Relaxed crystal structures

PmTmMg2 (Fm-3m), relaxed in r2SCAN:
{"group": "Fm-3m", "cell": {"a": 7.615}, "sites": [["Pm", "4a", 0, 0, 0], ["Tm", "4b", 0.5, 0.5, 0.5], ["Mg", "8c", 0.25, 0.25, 0.25]]}

NaTmTl2 (Fm-3m), relaxed in r2SCAN:
{"group": "Fm-3m", "cell": {"a": 7.423}, "sites": [["Na", "4a", 0, 0, 0], ["Tm", "4b", 0.5, 0.5, 0.5], ["Tl", "8c", 0.25, 0.25, 0.25]]}

Na2TmTl5 (P4/mmm), relaxed in r2SCAN:
{"group": "P4/mmm", "cell": {"a": 5.033, "c": 8.43}, "sites": [["Tm", "1a", 0, 0, 0], ["Tl", "1c", 0.5, 0.5, 0], ["Tl", "4i", 0, 0.5, 0.2494], ["Na", "1b", 0, 0, 0.5], ["Na", "1d", 0.5, 0.5, 0.5]]}

Li2TmTl5 (P4/mmm), relaxed in r2SCAN:
{"group": "P4/mmm", "cell": {"a": 4.723, "c": 8.402}, "sites": [["Tm", "1a", 0, 0, 0], ["Tl", "1c", 0.5, 0.5, 0], ["Tl", "4i", 0, 0.5, 0.2825], ["Li", "1b", 0, 0, 0.5], ["Li", "1d", 0.5, 0.5, 0.5]]}

NaTmHg2Tl4 (P4/mmm), relaxed in r2SCAN:
{"group": "P4/mmm", "cell": {"a": 4.656, "c": 9.409}, "sites": [["Tm", "1a", 0, 0, 0], ["Hg", "1c", 0.5, 0.5, 0], ["Tl", "4i", 0, 0.5, 0.2495], ["Na", "1b", 0, 0, 0.5], ["Hg", "1d", 0.5, 0.5, 0.5]]}

TmHg4Tl3 (Im-3m), relaxed in r2SCAN:
{"group": "Im-3m", "cell": {"a": 7.465}, "sites": [["Tm", "2a", 0, 0, 0], ["Tl", "6b", 0, 0.5, 0.5], ["Hg", "8c", 0.25, 0.25, 0.25]]}

Na2TmTl5 (P4/mmm), relaxed in r2SCAN:
{"group": "P4/mmm", "cell": {"a": 3.803, "c": 15.2}, "sites": [["Tm", "1a", 0, 0, 0], ["Tl", "2h", 0.5, 0.5, 0.118], ["Na", "2g", 0, 0, 0.2438], ["Tl", "2h", 0.5, 0.5, 0.375], ["Tl", "1b", 0, 0, 0.5]]}

NaTmTl2 (P4/mmm), relaxed in r2SCAN:
{"group": "P4/mmm", "cell": {"a": 5.268, "c": 3.692}, "sites": [["Tm", "1a", 0, 0, 0], ["Na", "1c", 0.5, 0.5, 0], ["Tl", "2e", 0, 0.5, 0.5]]}

NaLiTmTl5 (P4/mmm), relaxed in r2SCAN:
{"group": "P4/mmm", "cell": {"a": 5.045, "c": 8.211}, "sites": [["Tm", "1a", 0, 0, 0], ["Li", "1c", 0.5, 0.5, 0], ["Tl", "4i", 0, 0.5, 0.2261], ["Tl", "1b", 0, 0, 0.5], ["Na", "1d", 0.5, 0.5, 0.5]]}
